Relaxed point defects in Zr6As2O (C2/m)

Each is one defect in a periodic cell, named by the atoms that it adds and removes. Nearby atoms may have rearranged, and its site needn't be the most stable one. Unless it was free, the lattice is the bulk crystal's, which may come from another functional.

One interstitial O atom (As16O9Zr48), relaxed in r2SCAN with the lattice free:
73
Lattice="0.228 -7.1863 -8.5382 -0.228 -7.1863 8.5382 -10.6355 28.7451 -8.4642" pbc="T T T"
O -10.405 21.557 -16.993
Zr -9.023 16.081 -13.213
Zr -9.03 19.744 -13.202
Zr -6.612 10.778 -12.275
Zr -4.56 5.387 -10.665
As -7.812 12.576 -10.604
As -7.812 16.166 -10.604
Zr -9.99 17.948 -10.645
Zr -9.989 21.557 -10.632
Zr -6.68 7.185 -8.864
Zr -6.677 10.779 -8.849
Zr -6.67 14.371 -8.846
O -5.218 5.402 -8.494
O -5.218 8.968 -8.494
Zr -3.76 3.591 -8.138
Zr -9.186 12.556 -8.066
Zr -9.186 16.186 -8.066
Zr -9.202 19.769 -8.073
Zr -9.202 23.345 -8.073
Zr -0.448 -7.188 -6.355
As -2.625 -1.796 -6.383
As -2.625 1.793 -6.383
Zr -0.447 -3.579 -6.342
Zr -5.877 5.387 -6.322
Zr -5.877 8.982 -6.322
As -8.053 10.758 -6.32
Zr -5.898 12.571 -6.322
As -8.051 14.371 -6.321
As -8.053 17.984 -6.32
Zr -3.85 -0.002 -4.709
Zr -3.824 3.591 -4.712
Zr -3.8 7.185 -4.717
Zr -9.257 16.184 -4.663
Zr -9.251 19.847 -4.675
Zr -1.407 -5.375 -3.786
Zr -1.414 -1.711 -3.774
Zr -1.414 1.708 -3.774
Zr -6.815 7.185 -3.74
Zr -6.84 10.777 -3.737
Zr -6.864 14.371 -3.732
As -2.614 -7.188 -2.127
As -2.612 -3.574 -2.129
As -2.687 -0.002 -2.082
Zr -4.788 1.796 -2.127
As -2.612 3.571 -2.129
Zr -4.767 5.384 -2.127
Zr -4.767 8.985 -2.127
As -8.062 12.566 -2.063
As -8.062 16.176 -2.063
Zr -10.218 17.98 -2.107
Zr -10.172 21.557 -2.04
Zr -1.479 -9.002 -0.383
Zr -1.479 -5.373 -0.383
Zr -1.463 -1.79 -0.376
Zr -1.463 1.787 -0.376
Zr -6.905 10.777 -0.31
O -0.015 -10.781 0.008
O -0.032 -7.188 0.006
O -0.015 -3.595 0.008
O -5.446 5.378 0.045
O -5.446 8.992 0.045
Zr -3.985 -0.002 0.416
Zr -3.988 3.592 0.4
Zr -3.995 7.185 0.398
Zr -0.721 -7.188 2.13
Zr -0.675 -3.61 2.196
As -2.831 -1.806 2.152
As -2.831 1.803 2.152
Zr -6.126 8.985 2.216
As -8.205 14.371 2.171
Zr -4.052 3.592 3.826
O -0.129 -7.188 4.277
Zr -1.635 -1.815 4.753
